Relaxed structures from a DFT study of gaseous CFI; name: fluoroiodomethylene

They can include metastable forms and fragments. An ion may have rearranged or come apart. Learned potentials proposed many of the starting structures.

The neutral form of CFI (1 C, 1 F and 1 I atoms, singlet), relaxed in ωB97X-D3(BJ):
3
pbc="F F F"
C -0.57 0.186 -0.389
F -0.618 -1.089 -0.205
I 1.187 0.904 0.594

The cation of CFI (1 C, 1 F and 1 I atoms, charge +1, doublet), relaxed in ωB97X-D3(BJ):
3
pbc="F F F"
C -0.386 0.13 -0.283
F -0.795 -1.031 -0.327
I 1.182 0.9 0.61

The anion of CFI (1 C, 1 F and 1 I atoms, charge -1, doublet), relaxed in ωB97X-D3(BJ):
3
pbc="F F F"
C -0.654 0.314 -0.446
F -0.796 -1.034 -0.344
I 1.449 0.719 0.79
